Relaxed structures from a DFT study of a Si dangling bond (backed by three C) near the interface of SiO2 on 4H-SiC(11-20)

They can include metastable forms and reference structures, such as a clean host or a free molecule. Learned potentials proposed many of the starting structures, and made any amorphous part.

A periodic cell (C80H3O57Si106, charge -1), relaxed in r2SCAN:
246
Lattice="10.6618 0 0 0 10.0772 0 0.455 0.5969 26.1351" pbc="T T T"
C 8.133 2.077 0.42
Si 2.798 0.162 0.62
C 2.804 2.082 0.582
C 6.414 9.527 0.609
Si 8.118 0.213 0.693
C 6.306 4.662 0.748
Si 4.556 5.198 0.697
C 4.547 7.088 0.655
C 10.049 7.23 0.73
Si 6.349 7.627 0.656
Si 0.99 2.637 0.781
C 0.93 4.533 0.758
Si 9.919 5.362 0.771
C 1.08 9.523 0.754
Si 1.168 7.678 0.886
Si 6.656 2.915 1.216
Si 8.9 2.78 2.148
Si 5.444 0.145 2.151
Si 0.115 0.196 2.222
C 5.413 2.005 2.233
Si 3.691 2.669 2.167
C 3.686 4.556 2.229
C 7.272 7.105 2.213
Si 3.714 7.715 2.246
Si 9.037 7.773 2.227
C 3.668 9.612 2.19
C 9.012 9.661 2.218
C 0.089 2.072 2.267
C 9.057 4.665 2.259
Si 1.908 5.161 2.276
Si 7.252 5.166 2.288
C 1.978 7.034 2.365
Si 2.801 0.175 3.74
C 2.793 2.066 3.734
Si 6.4 2.708 3.71
Si 6.386 7.728 3.748
C 6.358 9.613 3.72
Si 8.134 0.187 3.762
C 8.158 2.052 3.772
Si 1.004 2.681 3.782
C 1.021 4.565 3.814
C 6.339 4.594 3.824
Si 4.581 5.203 3.776
Si 9.919 5.224 3.794
C 4.611 7.103 3.769
C 9.919 7.125 3.785
Si 1.035 7.725 3.817
C 1.028 9.615 3.76
Si 0.137 0.169 5.304
Si 5.473 0.183 5.271
C 0.139 2.059 5.332
C 5.479 2.07 5.298
Si 3.702 2.683 5.277
Si 9.027 2.684 5.298
C 3.689 4.575 5.315
C 9.024 4.579 5.326
Si 1.919 5.201 5.33
Si 7.243 5.212 5.326
C 1.927 7.1 5.345
C 7.26 7.107 5.308
Si 3.705 7.728 5.299
Si 9.03 7.732 5.315
C 3.694 9.617 5.288
C 9.022 9.612 5.306
Si 2.807 0.169 6.829
Si 8.134 0.173 6.835
C 2.807 2.062 6.832
C 8.133 2.066 6.85
Si 6.354 2.685 6.837
Si 4.587 5.204 6.843
C 4.591 7.101 6.839
Si 6.366 7.73 6.833
C 6.357 9.617 6.829
Si 1.03 2.685 6.856
C 1.03 4.574 6.871
C 6.361 4.575 6.867
Si 9.915 5.205 6.854
C 9.922 7.101 6.858
Si 1.035 7.726 6.863
C 1.028 9.615 6.851
C 5.468 2.063 8.395
C 10.797 2.064 8.408
Si 3.691 2.683 8.368
Si 9.018 2.688 8.384
C 3.698 4.573 8.39
C 9.028 4.576 8.395
Si 1.923 5.205 8.398
Si 7.252 5.205 8.39
C 1.927 7.101 8.401
C 7.256 7.102 8.381
Si 3.703 7.723 8.37
Si 9.032 7.727 8.383
C 3.692 9.611 8.377
C 9.021 9.616 8.383
Si 5.469 10.246 8.37
Si 10.798 10.248 8.386
C 2.796 2.056 9.907
C 8.128 2.062 9.931
Si 1.021 2.686 9.947
Si 6.351 2.684 9.934
C 1.037 4.574 9.947
C 6.367 4.574 9.938
Si 4.591 5.2 9.923
Si 9.923 5.206 9.92
C 4.598 7.095 9.903
C 9.929 7.101 9.925
Si 1.039 7.727 9.93
Si 6.373 7.725 9.91
C 1.02 9.619 9.935
C 6.353 9.615 9.92
Si 2.8 10.24 9.913
Si 8.131 10.245 9.916
Si 3.676 2.676 11.435
C 7.286 7.101 11.447
Si 3.711 7.709 11.429
C 5.452 2.063 11.487
C 10.781 2.077 11.517
Si 9.01 2.688 11.463
C 3.703 4.559 11.466
C 9.042 4.576 11.461
Si 1.936 5.206 11.478
Si 7.263 5.203 11.464
C 1.936 7.1 11.466
Si 9.057 7.732 11.46
C 3.685 9.599 11.46
C 9.014 9.618 11.459
Si 5.45 10.248 11.455
Si 10.79 10.254 11.475
C 2.743 2.03 12.921
C 4.655 7.032 12.907
C 8.09 2.043 13
Si 6.337 2.683 13.041
C 6.385 4.566 13.026
Si 4.604 5.154 13.008
Si 9.956 5.227 12.973
C 9.96 7.11 13.01
Si 1.08 7.739 13.015
Si 6.39 7.734 12.956
C 1.006 9.615 13.016
C 6.312 9.625 12.994
Si 2.772 10.228 12.993
Si 8.091 10.223 12.99
Si 1.025 2.72 13.065
C 1.088 4.618 13.057
Si 3.573 2.589 14.445
Si 8.979 2.727 14.444
Si 3.862 7.674 14.404
C 9.042 4.606 14.485
Si 7.291 5.294 14.502
C 2.079 7.201 14.542
C 7.267 7.154 14.507
Si 9.026 7.697 14.533
C 3.727 9.516 14.488
C 8.994 9.553 14.474
Si 10.704 10.212 14.516
C 5.362 2.033 14.574
C 10.724 2.031 14.591
C 3.73 4.493 14.599
Si 1.996 5.32 14.606
Si 5.456 10.214 14.586
H 8.502 9.931 15.378
H 2.876 2.077 15.64
O 4.762 7.254 15.744
O 0.965 5.049 15.837
O 3.066 9.472 15.818
O 6.204 9.456 15.846
O 5.474 2.686 15.891
O 6.441 4.999 15.868
Si 10.019 5.306 15.922
O 9.705 6.918 15.862
O 0.567 9.463 15.873
O 8.448 2.335 15.965
O 0.337 2.423 16.003
Si 4.992 4.278 15.999
Si 6.3 7.808 15.979
Si 1.788 8.401 15.97
Si 9.679 2.795 16.947
O 9.602 4.416 17.227
O 4.361 4.61 17.436
O 6.943 7.463 17.435
O 1.658 7.606 17.363
O 9.665 2.043 18.34
Si 7.164 8.098 18.925
Si 4.542 4.313 19.007
Si 1.719 7.825 18.961
O 8.6 8.862 18.974
O 5.861 9.032 19.144
O 3.279 8.141 19.224
O 0.606 8.939 19.347
O 3.923 2.887 19.351
O 6.108 4.314 19.377
O 3.848 10.508 19.725
Si 9.302 2.109 19.912
O 3.765 5.411 19.877
O 1.405 6.509 19.86
Si 4.431 9.043 19.89
Si 9.814 9.21 20.012
O 7.752 2.447 20.147
O 7.196 7.063 20.158
Si 3.307 1.783 20.328
O 1.702 1.928 20.286
O 9.661 0.66 20.48
O 10.172 3.211 20.702
Si 6.87 3.687 20.665
Si 2.472 5.714 20.799
Si 0.982 2.962 21.306
O 1.77 4.375 21.345
O 7.754 4.851 21.329
O 9.71 8.395 21.391
O 4.618 8.607 21.428
Si 7.183 6.331 21.605
O 5.811 3.241 21.773
O 3.68 1.882 21.895
O 3.02 6.59 22.05
O 5.664 6.324 22.18
Si 4.42 7.339 22.412
Si 5.013 2.228 22.732
O 8.119 6.987 22.742
O 0.972 2.292 22.781
Si 8.982 8.351 22.832
O 5.876 0.903 22.977
O 7.966 9.564 23.13
O 8.053 2.039 23.843
Si 7.181 0.669 23.917
O 4.42 7.885 23.921
O 10.029 3.772 24.037
O 10.144 8.285 23.956
O 4.651 2.91 24.141
Si 0.843 3.124 24.166
O 2.248 3.966 24.29
O 7.585 4.566 24.404
Si 8.615 3.292 24.721
Si 3.635 3.66 25.143
O 7.453 7.447 25.437
Si 3.962 8.357 25.391
Si 10.302 8.98 25.406
O 6.475 10.545 25.39
O 4.264 5.114 25.526
Si 7.758 5.812 25.466
O 0.961 9.966 25.524
O 3.87 9.997 25.473
O 9.134 10.098 25.503
O 0.752 2.454 25.633
O 9.369 5.671 25.665
O 2.469 7.754 25.698
H 1.925 5.515 26.027

A periodic cell (C80H3O57Si106, net moment 1 μB), relaxed in r2SCAN:
246
Lattice="10.6618 0 0 0 10.0772 0 0.455 0.5969 26.1351" pbc="T T T"
C 8.1 2.113 0.505
Si 2.808 0.157 0.617
C 2.826 2.078 0.586
C 6.417 9.528 0.611
Si 8.12 0.213 0.708
Si 4.569 5.196 0.716
C 4.55 7.083 0.659
C 10.051 7.225 0.735
Si 6.34 7.631 0.652
Si 1.021 2.636 0.763
Si 6.322 2.732 0.751
C 0.932 4.532 0.766
C 6.334 4.608 0.801
Si 9.919 5.356 0.773
C 1.088 9.517 0.751
Si 1.175 7.673 0.882
Si 9.015 2.733 2.128
Si 5.448 0.149 2.158
Si 0.127 0.175 2.219
C 5.456 2.035 2.245
Si 3.695 2.67 2.181
C 3.685 4.554 2.235
C 7.269 7.115 2.213
Si 3.718 7.715 2.248
Si 9.047 7.775 2.227
C 3.675 9.618 2.192
C 9.016 9.662 2.223
C 0.119 2.059 2.256
C 9.025 4.624 2.257
Si 1.911 5.164 2.28
Si 7.248 5.227 2.297
C 1.982 7.035 2.366
Si 2.801 0.17 3.745
C 2.794 2.062 3.737
C 8.133 2.09 3.712
C 6.357 9.619 3.721
Si 8.128 0.197 3.753
Si 1.012 2.682 3.789
Si 6.353 2.686 3.771
C 1.016 4.564 3.811
C 6.349 4.575 3.803
Si 4.577 5.201 3.777
Si 9.909 5.215 3.798
C 4.611 7.101 3.772
C 9.914 7.117 3.778
Si 1.036 7.721 3.819
Si 6.379 7.735 3.759
C 1.028 9.611 3.76
Si 0.134 0.17 5.305
Si 5.465 0.169 5.282
C 0.128 2.06 5.321
C 5.465 2.062 5.309
Si 3.685 2.685 5.289
Si 9.017 2.695 5.286
C 3.687 4.575 5.314
C 9.018 4.582 5.324
Si 1.913 5.205 5.334
Si 7.242 5.209 5.329
C 1.922 7.1 5.344
C 7.253 7.106 5.305
Si 3.7 7.726 5.306
Si 9.024 7.735 5.312
C 3.689 9.614 5.289
C 9.014 9.627 5.295
Si 2.8 0.168 6.835
Si 8.129 0.174 6.838
C 2.796 2.063 6.831
C 8.127 2.068 6.833
C 4.585 7.102 6.841
Si 6.36 7.729 6.841
C 1.021 9.617 6.848
C 6.352 9.617 6.829
Si 1.018 2.687 6.86
Si 6.35 2.688 6.851
C 1.023 4.576 6.868
C 6.354 4.577 6.862
Si 4.579 5.207 6.852
Si 9.91 5.211 6.858
C 9.914 7.107 6.85
Si 1.029 7.728 6.867
C 5.46 2.064 8.392
C 10.79 2.066 8.404
Si 3.682 2.686 8.375
Si 9.014 2.691 8.383
C 3.691 4.574 8.39
C 9.022 4.579 8.39
Si 1.915 5.207 8.403
Si 7.246 5.209 8.394
C 1.919 7.104 8.399
C 7.25 7.104 8.379
Si 3.695 7.725 8.376
Si 9.025 7.73 8.386
C 3.685 9.614 8.376
C 9.015 9.619 8.379
Si 5.462 10.246 8.376
Si 10.792 10.249 8.39
C 2.789 2.058 9.905
C 8.121 2.066 9.924
Si 6.345 2.687 9.938
C 1.03 4.577 9.944
C 6.361 4.576 9.935
Si 4.584 5.204 9.928
Si 9.916 5.209 9.924
C 4.591 7.098 9.902
C 9.922 7.105 9.921
Si 1.032 7.73 9.934
Si 6.366 7.728 9.915
C 1.013 9.622 9.933
C 6.346 9.618 9.919
Si 2.792 10.242 9.918
Si 8.124 10.247 9.919
Si 1.014 2.689 9.951
Si 3.669 2.679 11.439
C 7.279 7.104 11.445
Si 3.704 7.712 11.433
C 5.446 2.066 11.484
C 10.774 2.08 11.514
Si 9.004 2.691 11.464
C 3.697 4.562 11.465
C 9.035 4.579 11.458
Si 1.93 5.209 11.481
Si 7.257 5.207 11.467
C 1.929 7.104 11.464
Si 9.05 7.735 11.462
C 3.678 9.603 11.459
C 9.007 9.622 11.457
Si 5.443 10.251 11.459
Si 10.783 10.258 11.478
C 2.737 2.034 12.92
C 4.648 7.036 12.906
C 8.085 2.047 12.997
Si 6.331 2.688 13.043
C 6.378 4.57 13.024
Si 4.597 5.158 13.011
Si 9.95 5.231 12.975
C 9.953 7.113 13.008
Si 1.073 7.743 13.018
Si 6.383 7.738 12.959
C 0.999 9.619 13.015
C 6.305 9.629 12.993
Si 2.766 10.232 12.995
Si 8.084 10.227 12.992
Si 1.019 2.724 13.067
C 1.081 4.622 13.055
Si 3.567 2.592 14.447
Si 8.973 2.731 14.445
Si 3.857 7.678 14.407
C 9.036 4.61 14.484
Si 7.285 5.299 14.503
C 2.074 7.205 14.541
C 7.261 7.159 14.507
Si 9.02 7.701 14.535
C 3.721 9.52 14.489
C 8.987 9.557 14.473
Si 10.697 10.217 14.519
C 5.356 2.038 14.573
C 10.718 2.036 14.59
C 3.724 4.497 14.598
Si 1.991 5.325 14.608
Si 5.449 10.219 14.588
H 8.495 9.935 15.377
H 2.868 2.077 15.639
O 4.758 7.258 15.743
O 0.959 5.053 15.836
O 3.06 9.475 15.817
O 6.199 9.462 15.845
O 5.469 2.691 15.888
O 6.434 5.004 15.868
Si 10.013 5.311 15.924
O 9.7 6.922 15.861
O 0.56 9.467 15.873
O 8.445 2.337 15.966
O 0.335 2.429 15.999
Si 4.986 4.282 16
Si 6.295 7.814 15.981
Si 1.782 8.405 15.971
Si 9.678 2.8 16.947
O 9.596 4.42 17.227
O 4.354 4.612 17.437
O 6.943 7.474 17.435
O 1.656 7.606 17.36
O 9.677 2.049 18.342
Si 7.169 8.112 18.922
Si 4.551 4.3 19.002
Si 1.728 7.811 18.959
O 8.61 8.868 18.974
O 5.865 9.047 19.147
O 3.299 8.087 19.222
O 3.976 2.85 19.332
O 6.118 4.33 19.367
O 0.625 8.934 19.356
O 3.783 10.469 19.689
Si 9.31 2.11 19.912
O 3.757 5.368 19.893
O 1.403 6.495 19.855
Si 4.426 9.031 19.876
Si 9.829 9.211 20.007
O 7.759 2.451 20.145
O 7.201 7.078 20.158
Si 3.311 1.768 20.298
O 1.712 1.964 20.271
O 9.674 0.662 20.48
O 10.17 3.21 20.718
Si 6.88 3.697 20.65
Si 2.469 5.712 20.802
Si 0.987 2.974 21.305
O 7.759 4.859 21.33
O 1.758 4.391 21.384
O 9.72 8.397 21.39
O 4.62 8.622 21.424
Si 7.185 6.339 21.597
O 5.819 3.25 21.761
O 3.703 1.843 21.865
O 3.022 6.601 22.044
O 5.667 6.331 22.176
Si 4.423 7.346 22.397
Si 5.023 2.225 22.7
O 8.117 6.991 22.746
O 0.99 2.296 22.784
Si 8.99 8.347 22.823
O 5.91 0.92 22.976
O 7.988 9.568 23.144
Si 7.199 0.669 23.92
O 8.095 2.028 23.905
O 4.428 7.882 23.918
O 10.141 8.277 23.965
O 4.636 2.905 24.105
O 10.053 3.785 24.059
Si 0.866 3.127 24.163
O 2.26 3.978 24.322
O 7.59 4.56 24.427
Si 8.647 3.304 24.737
Si 3.665 3.659 25.135
Si 3.966 8.348 25.38
Si 10.307 8.98 25.403
O 6.48 10.525 25.389
O 4.304 5.11 25.533
Si 7.764 5.801 25.491
O 7.442 7.425 25.454
O 0.972 9.956 25.523
O 3.878 9.988 25.477
O 9.151 10.112 25.522
O 0.763 2.448 25.634
O 9.373 5.663 25.672
O 2.475 7.743 25.699
H 1.918 5.524 26.031

A periodic cell (C80H3O57Si106, charge +1), relaxed in r2SCAN:
246
Lattice="10.6618 0 0 0 10.0772 0 0.455 0.5969 26.1351" pbc="T T T"
C 8.085 2.099 0.474
Si 2.81 0.15 0.61
C 2.823 2.076 0.576
Si 6.33 7.63 0.637
C 6.414 9.529 0.603
Si 8.122 0.186 0.711
Si 1.018 2.636 0.745
Si 4.547 5.198 0.718
C 4.547 7.076 0.656
C 10.051 7.226 0.726
C 1.09 9.516 0.743
C 0.933 4.532 0.756
C 6.331 4.599 0.784
Si 9.923 5.36 0.76
Si 1.177 7.671 0.877
Si 6.489 2.807 0.955
Si 5.454 0.125 2.154
Si 0.133 0.167 2.215
C 5.451 2.028 2.194
C 0.123 2.054 2.244
Si 3.674 2.678 2.17
Si 9.047 2.743 2.167
C 3.683 4.554 2.234
C 7.265 7.119 2.197
Si 3.717 7.713 2.248
Si 9.053 7.772 2.222
C 3.678 9.619 2.187
C 9.019 9.66 2.222
C 9.029 4.627 2.252
Si 1.905 5.167 2.278
Si 7.261 5.246 2.313
C 1.981 7.035 2.362
Si 2.803 0.166 3.745
C 2.798 2.06 3.725
C 8.133 2.089 3.71
C 6.359 9.62 3.716
Si 8.132 0.189 3.758
Si 1.015 2.683 3.791
Si 6.362 2.694 3.794
C 1.017 4.563 3.805
C 6.349 4.577 3.796
Si 4.571 5.205 3.782
Si 9.915 5.22 3.805
C 4.611 7.101 3.768
C 9.914 7.118 3.772
Si 1.037 7.721 3.819
Si 6.376 7.733 3.762
C 1.03 9.611 3.754
Si 0.136 0.168 5.307
Si 5.463 0.162 5.284
C 0.131 2.06 5.314
C 5.46 2.058 5.293
Si 3.679 2.687 5.29
Si 9.023 2.697 5.299
C 3.687 4.574 5.31
C 9.019 4.583 5.32
Si 1.912 5.205 5.337
Si 7.244 5.213 5.337
C 1.92 7.1 5.34
C 7.253 7.107 5.299
Si 3.698 7.725 5.31
Si 9.025 7.735 5.315
C 3.689 9.614 5.285
C 9.015 9.627 5.292
Si 2.799 0.167 6.838
Si 8.129 0.172 6.842
C 2.797 2.062 6.825
C 8.127 2.067 6.828
C 4.584 7.101 6.837
C 9.913 7.108 6.846
Si 6.358 7.728 6.844
C 1.021 9.616 6.844
C 6.352 9.617 6.824
Si 1.019 2.687 6.863
Si 6.351 2.689 6.853
C 1.023 4.575 6.864
C 6.353 4.577 6.857
Si 4.577 5.207 6.857
Si 9.911 5.212 6.863
Si 1.029 7.728 6.87
C 5.459 2.063 8.382
C 10.789 2.066 8.399
Si 3.681 2.686 8.377
Si 9.014 2.691 8.387
C 3.69 4.574 8.386
C 9.021 4.579 8.387
Si 1.915 5.207 8.407
Si 7.246 5.209 8.398
C 1.918 7.103 8.396
C 7.249 7.104 8.374
Si 3.694 7.724 8.38
Si 9.024 7.73 8.39
C 3.684 9.613 8.373
C 9.014 9.619 8.376
Si 5.46 10.245 8.379
Si 10.791 10.249 8.393
C 2.788 2.057 9.9
C 8.12 2.065 9.919
Si 6.345 2.687 9.939
C 1.029 4.576 9.941
C 6.359 4.575 9.931
Si 4.583 5.203 9.931
Si 9.916 5.209 9.927
C 4.589 7.097 9.9
C 9.92 7.104 9.919
Si 1.031 7.729 9.937
Si 6.364 7.727 9.918
C 1.012 9.621 9.93
C 6.345 9.617 9.915
Si 2.791 10.242 9.921
Si 8.123 10.247 9.921
Si 1.014 2.689 9.953
Si 3.668 2.679 11.439
C 7.277 7.103 11.443
Si 3.702 7.712 11.436
C 5.445 2.065 11.478
C 10.774 2.079 11.51
Si 9.003 2.69 11.465
C 3.695 4.561 11.463
C 9.033 4.578 11.456
Si 1.929 5.209 11.484
Si 7.256 5.206 11.47
C 1.927 7.103 11.463
Si 9.048 7.734 11.464
C 3.677 9.602 11.456
C 9.006 9.621 11.454
Si 5.442 10.25 11.461
Si 10.782 10.257 11.48
C 2.736 2.033 12.917
C 4.646 7.034 12.905
C 8.084 2.046 12.993
Si 6.33 2.686 13.043
C 6.377 4.569 13.022
Si 4.595 5.157 13.013
Si 9.948 5.23 12.977
C 9.951 7.112 13.007
Si 1.071 7.742 13.02
Si 6.381 7.737 12.96
C 0.997 9.618 13.013
C 6.304 9.628 12.991
Si 2.764 10.231 12.997
Si 8.082 10.225 12.992
Si 1.018 2.724 13.067
C 1.08 4.62 13.054
Si 3.566 2.59 14.447
Si 8.972 2.729 14.443
Si 3.854 7.677 14.408
C 9.035 4.608 14.483
Si 7.284 5.297 14.505
C 2.071 7.204 14.542
C 7.259 7.157 14.507
Si 9.018 7.7 14.537
C 3.719 9.519 14.489
C 8.986 9.556 14.472
Si 10.695 10.215 14.519
C 5.355 2.035 14.571
C 10.718 2.034 14.588
C 3.722 4.495 14.598
Si 1.989 5.324 14.611
Si 5.448 10.217 14.59
H 8.493 9.934 15.376
H 2.863 2.073 15.636
O 4.755 7.255 15.743
O 0.957 5.051 15.837
O 3.059 9.475 15.816
O 6.198 9.458 15.845
O 5.466 2.688 15.886
O 6.433 5.001 15.868
Si 10.011 5.308 15.926
O 9.698 6.92 15.861
O 0.558 9.465 15.872
O 8.442 2.333 15.961
O 0.333 2.428 15.995
Si 4.985 4.28 16
Si 6.291 7.811 15.982
Si 1.781 8.406 15.973
Si 9.675 2.795 16.942
O 9.594 4.414 17.227
O 4.354 4.607 17.439
O 6.934 7.468 17.439
O 1.657 7.613 17.367
O 9.67 2.037 18.335
Si 7.164 8.115 18.919
Si 4.549 4.303 19.004
Si 1.725 7.823 18.964
O 8.607 8.867 18.968
O 5.863 9.054 19.148
O 3.296 8.097 19.235
O 4.012 2.84 19.344
O 6.113 4.363 19.388
O 0.622 8.947 19.362
O 3.788 10.469 19.759
Si 9.297 2.106 19.899
O 3.731 5.354 19.894
O 1.393 6.513 19.869
Si 4.431 9.028 19.889
Si 9.821 9.216 20
O 7.746 2.453 20.135
O 7.197 7.092 20.17
Si 3.319 1.785 20.318
O 1.722 1.987 20.265
O 9.658 0.663 20.485
Si 6.886 3.707 20.648
O 10.156 3.209 20.707
Si 2.453 5.715 20.806
Si 0.973 2.983 21.289
O 7.78 4.86 21.328
O 1.726 4.407 21.402
O 9.702 8.4 21.387
O 4.646 8.598 21.431
Si 7.191 6.334 21.595
O 5.847 3.264 21.787
O 3.693 1.904 21.895
O 3.027 6.588 22.055
O 5.677 6.305 22.191
Si 4.434 7.324 22.394
Si 5.033 2.246 22.707
O 0.971 2.289 22.77
O 8.118 6.977 22.762
Si 8.983 8.339 22.818
O 5.902 0.925 22.98
O 7.971 9.548 23.174
Si 7.194 0.673 23.91
O 8.108 2.024 23.884
O 4.441 7.862 23.921
O 10.058 3.805 24.045
O 10.139 8.274 23.96
Si 0.866 3.123 24.138
O 4.691 2.905 24.15
O 2.268 3.964 24.302
O 7.568 4.543 24.425
Si 8.652 3.311 24.687
Si 3.66 3.656 25.122
O 7.427 7.414 25.445
Si 3.963 8.339 25.368
Si 10.315 8.981 25.389
O 6.487 10.609 25.41
O 4.311 5.098 25.536
Si 7.769 5.803 25.46
O 0.978 9.958 25.515
O 3.889 9.98 25.476
O 9.159 10.117 25.52
O 0.75 2.457 25.619
O 9.368 5.655 25.665
O 2.473 7.739 25.695
H 1.917 5.526 26.021

A periodic cell (C80H3O57Si106, charge +1), relaxed in r2SCAN:
246
Lattice="10.6618 0 0 0 10.0772 0 0.455 0.5969 26.1351" pbc="T T T"
C 8.084 2.097 0.477
Si 2.809 0.148 0.613
C 2.822 2.074 0.579
Si 6.329 7.627 0.641
C 6.413 9.527 0.607
Si 8.121 0.183 0.715
Si 1.017 2.635 0.748
Si 4.546 5.196 0.722
C 4.546 7.074 0.66
C 10.05 7.224 0.729
C 1.089 9.513 0.746
C 0.932 4.53 0.759
C 6.33 4.597 0.788
Si 9.922 5.358 0.764
Si 1.176 7.669 0.88
Si 6.488 2.805 0.959
Si 5.453 0.122 2.158
Si 0.133 0.164 2.219
C 5.45 2.025 2.197
C 0.122 2.052 2.247
Si 3.673 2.675 2.173
Si 9.046 2.74 2.17
C 3.681 4.551 2.238
C 7.264 7.117 2.2
Si 9.053 7.769 2.226
C 3.677 9.617 2.19
C 9.018 9.658 2.225
C 9.028 4.625 2.255
Si 1.904 5.164 2.281
Si 7.26 5.243 2.316
Si 3.716 7.71 2.251
C 1.98 7.033 2.365
Si 2.802 0.163 3.748
C 2.797 2.057 3.729
C 8.133 2.086 3.713
C 6.358 9.617 3.719
Si 8.132 0.186 3.761
Si 1.014 2.681 3.794
Si 6.361 2.691 3.797
C 1.016 4.56 3.809
C 6.348 4.574 3.8
Si 4.57 5.202 3.786
Si 9.914 5.217 3.808
C 4.61 7.098 3.771
C 9.913 7.115 3.775
Si 1.036 7.718 3.823
Si 6.375 7.731 3.765
C 1.029 9.609 3.757
Si 0.136 0.165 5.311
Si 5.462 0.159 5.287
C 0.13 2.057 5.317
C 5.459 2.055 5.296
Si 3.678 2.684 5.293
Si 9.022 2.694 5.302
C 3.687 4.572 5.313
C 9.018 4.58 5.323
Si 1.911 5.202 5.34
Si 7.244 5.21 5.34
C 1.92 7.097 5.343
C 7.252 7.104 5.302
Si 3.697 7.722 5.314
Si 9.024 7.732 5.318
C 3.688 9.611 5.288
C 9.014 9.624 5.295
Si 2.798 0.164 6.842
Si 8.128 0.169 6.845
C 2.796 2.059 6.828
C 8.126 2.064 6.831
C 4.584 7.098 6.84
C 9.913 7.104 6.849
Si 6.357 7.725 6.847
C 1.02 9.613 6.847
C 6.351 9.614 6.827
Si 1.018 2.684 6.866
Si 6.351 2.686 6.856
C 1.022 4.572 6.867
C 6.352 4.573 6.86
Si 4.577 5.204 6.86
Si 9.911 5.209 6.866
Si 1.028 7.725 6.873
C 5.459 2.06 8.385
C 10.789 2.062 8.402
Si 3.681 2.682 8.38
Si 9.014 2.688 8.39
C 3.689 4.571 8.389
C 9.021 4.575 8.39
Si 1.914 5.204 8.41
Si 7.245 5.206 8.401
C 1.918 7.1 8.399
C 7.249 7.101 8.377
Si 3.694 7.721 8.383
Si 9.024 7.727 8.393
C 3.684 9.61 8.376
C 9.014 9.615 8.379
Si 5.46 10.241 8.382
Si 10.791 10.245 8.396
C 2.788 2.054 9.904
C 8.12 2.061 9.922
Si 6.344 2.683 9.942
C 1.028 4.573 9.944
C 6.359 4.572 9.934
Si 4.583 5.2 9.934
Si 9.916 5.206 9.93
C 4.589 7.093 9.903
C 9.92 7.101 9.922
Si 1.03 7.726 9.94
Si 6.364 7.724 9.921
C 1.012 9.617 9.933
C 6.345 9.613 9.918
Si 2.791 10.238 9.924
Si 8.123 10.243 9.924
Si 1.014 2.686 9.956
Si 3.668 2.675 11.442
C 7.277 7.1 11.445
Si 3.702 7.708 11.438
C 5.445 2.062 11.482
C 10.774 2.076 11.513
Si 9.003 2.687 11.468
C 3.695 4.557 11.466
C 9.033 4.575 11.459
Si 1.929 5.205 11.487
Si 7.256 5.202 11.472
C 1.927 7.099 11.465
Si 9.048 7.731 11.467
C 3.677 9.598 11.459
C 9.006 9.617 11.457
Si 5.442 10.246 11.464
Si 10.782 10.253 11.483
C 2.736 2.029 12.919
C 4.646 7.031 12.908
C 8.084 2.042 12.995
Si 6.33 2.682 13.046
C 6.377 4.565 13.024
Si 4.596 5.153 13.015
Si 9.949 5.226 12.98
C 9.951 7.109 13.009
Si 1.071 7.738 13.023
Si 6.381 7.733 12.963
C 0.997 9.614 13.016
C 6.304 9.624 12.995
Si 2.764 10.227 13
Si 8.082 10.222 12.995
Si 1.019 2.72 13.07
C 1.08 4.617 13.057
Si 3.566 2.586 14.449
Si 8.973 2.725 14.445
Si 3.854 7.673 14.411
C 9.035 4.604 14.486
Si 7.285 5.293 14.506
C 2.071 7.2 14.545
C 7.26 7.152 14.508
Si 9.018 7.696 14.539
C 3.72 9.515 14.492
C 8.986 9.552 14.475
Si 10.695 10.211 14.522
C 5.355 2.031 14.575
C 10.718 2.03 14.59
C 3.723 4.491 14.6
Si 1.99 5.319 14.613
Si 5.448 10.213 14.594
H 8.493 9.93 15.379
H 2.863 2.069 15.639
O 4.756 7.249 15.745
O 0.958 5.046 15.84
O 3.059 9.471 15.819
O 6.199 9.452 15.848
O 5.465 2.684 15.89
O 6.434 4.997 15.869
Si 10.012 5.304 15.928
O 9.699 6.915 15.863
O 0.558 9.461 15.875
O 8.442 2.329 15.963
O 0.333 2.423 15.997
Si 4.986 4.277 16.002
Si 6.293 7.804 15.983
Si 1.781 8.401 15.977
Si 9.675 2.79 16.944
O 9.594 4.409 17.23
O 4.356 4.609 17.439
O 6.94 7.457 17.437
O 1.656 7.609 17.371
O 9.67 2.031 18.336
Si 7.167 8.1 18.919
Si 4.545 4.321 19.007
Si 1.718 7.83 18.967
O 8.603 8.862 18.97
O 5.864 9.033 19.146
O 3.279 8.137 19.24
O 3.963 2.881 19.366
O 6.11 4.351 19.388
O 0.611 8.949 19.36
O 3.854 10.502 19.761
Si 9.297 2.104 19.9
O 3.751 5.402 19.885
O 1.396 6.519 19.875
Si 4.438 9.036 19.893
Si 9.814 9.215 20.004
O 7.748 2.451 20.137
O 7.205 7.078 20.17
Si 3.319 1.789 20.33
O 1.716 1.943 20.281
O 9.649 0.661 20.491
O 10.163 3.207 20.701
Si 6.883 3.701 20.651
Si 2.462 5.718 20.802
Si 0.979 2.972 21.285
O 7.775 4.852 21.336
O 1.754 4.387 21.371
O 9.699 8.398 21.39
O 4.64 8.597 21.434
Si 7.191 6.328 21.599
O 5.841 3.257 21.787
O 3.685 1.904 21.91
O 3.025 6.581 22.063
O 5.677 6.305 22.192
Si 4.431 7.321 22.397
Si 5.03 2.243 22.715
O 0.969 2.295 22.772
O 8.118 6.973 22.765
Si 8.981 8.336 22.821
O 5.9 0.922 22.985
O 7.969 9.544 23.178
Si 7.193 0.67 23.914
O 8.107 2.022 23.887
O 4.44 7.861 23.924
O 10.056 3.805 24.05
O 10.138 8.272 23.963
Si 0.865 3.124 24.142
O 4.694 2.905 24.157
O 2.268 3.965 24.304
O 7.566 4.54 24.429
Si 8.65 3.309 24.691
Si 3.659 3.655 25.126
O 7.425 7.411 25.448
Si 3.962 8.337 25.371
Si 10.314 8.979 25.392
O 6.487 10.608 25.414
O 4.308 5.097 25.54
Si 7.768 5.801 25.463
O 0.977 9.956 25.519
O 3.888 9.978 25.48
O 9.158 10.115 25.523
O 0.75 2.456 25.621
O 9.366 5.653 25.669
O 2.472 7.737 25.697
H 1.915 5.524 26.025
